Relaxed point defects in Hf4C8Sc2Lu4Bi (P2/m)

Each is one defect in a periodic cell, named by the atoms that it adds and removes. Nearby atoms may have rearranged, and its site needn't be the most stable one. Unless it was free, the lattice is the bulk crystal's, which may come from another functional.

One interstitial He atom (Bi4C32HeHf16Lu16Sc8), relaxed in r2SCAN with the lattice free:
77
Lattice="2.7651 -0.0001 15.5347 3.0451 6.7414 -15.8109 -3.0453 6.7409 15.8111" pbc="T T T"
C 3.281 6.785 -11.713
Lu 1.673 3.396 -5.356
Lu 1.646 6.779 -5.35
Lu 1.646 10.156 -5.35
C 2.721 5.091 -4.24
C 2.729 8.467 -4.228
Hf 3.729 6.779 -2.86
Sc 0.829 1.726 -2.723
Sc 0.824 5.098 -2.726
Sc 0.822 8.467 -2.727
Sc 0.824 11.837 -2.726
C 1.876 3.415 -1.452
C 1.88 6.78 -1.46
C 1.88 10.154 -1.46
Hf 2.888 5.097 -0.19
Hf 2.89 8.467 -0.192
C 3.906 6.782 1.081
C 1.034 1.726 1.238
C 1.031 5.094 1.232
C 1.029 8.467 1.227
C 1.031 11.841 1.232
Hf 2.058 3.42 2.489
Hf 2.051 6.785 2.482
Hf 2.051 10.149 2.482
C 3.053 5.098 3.808
C 3.056 8.467 3.804
C 0.235 3.409 4.098
C 0.231 6.778 4.067
C 0.231 10.156 4.067
Lu 4.093 6.785 4.965
Lu 1.213 1.726 5.174
Lu 1.247 5.109 5.179
Lu 1.223 8.467 5.205
Lu 1.247 11.825 5.179
Bi 3.432 5.085 7.618
Bi 3.581 8.467 7.61
He 1.531 1.725 7.695
Bi -0.688 8.466 7.837
Lu 1.506 8.467 10.248
Lu 1.515 1.726 10.287
Lu 1.541 5.113 10.258
Lu 1.541 11.822 10.258
Lu -1.372 6.797 10.455
C 2.498 3.401 11.371
C 2.507 6.782 11.396
C 2.507 10.153 11.396
C -0.324 5.102 11.572
C -0.321 8.467 11.642
Hf 0.683 3.415 12.951
Hf 0.684 6.791 12.954
Hf 0.683 10.143 12.954
C 1.696 1.726 14.204
C 1.697 5.095 14.205
C 1.698 8.467 14.211
C 1.697 11.839 14.206
C -1.169 6.778 14.359
Hf 2.749 0.04 15.491
Hf 2.749 3.413 15.491
Hf 2.748 6.783 15.49
Hf 2.748 10.151 15.49
Hf -0.157 5.097 15.622
Hf -0.156 8.467 15.634
C 0.861 3.411 16.892
C 0.856 6.786 16.903
C 0.856 10.148 16.903
Sc 1.902 1.726 18.165
Sc 1.904 5.102 18.17
Sc 1.912 8.467 18.176
Sc 1.904 11.833 18.171
Hf -0.988 6.773 18.3
C 0.008 5.095 19.619
C 0.007 8.467 19.69
Lu 1.047 3.409 20.776
Lu 1.083 6.775 20.806
Lu 1.083 10.159 20.806
Bi 0.389 5.111 23.429
C -0.547 6.792 27.182
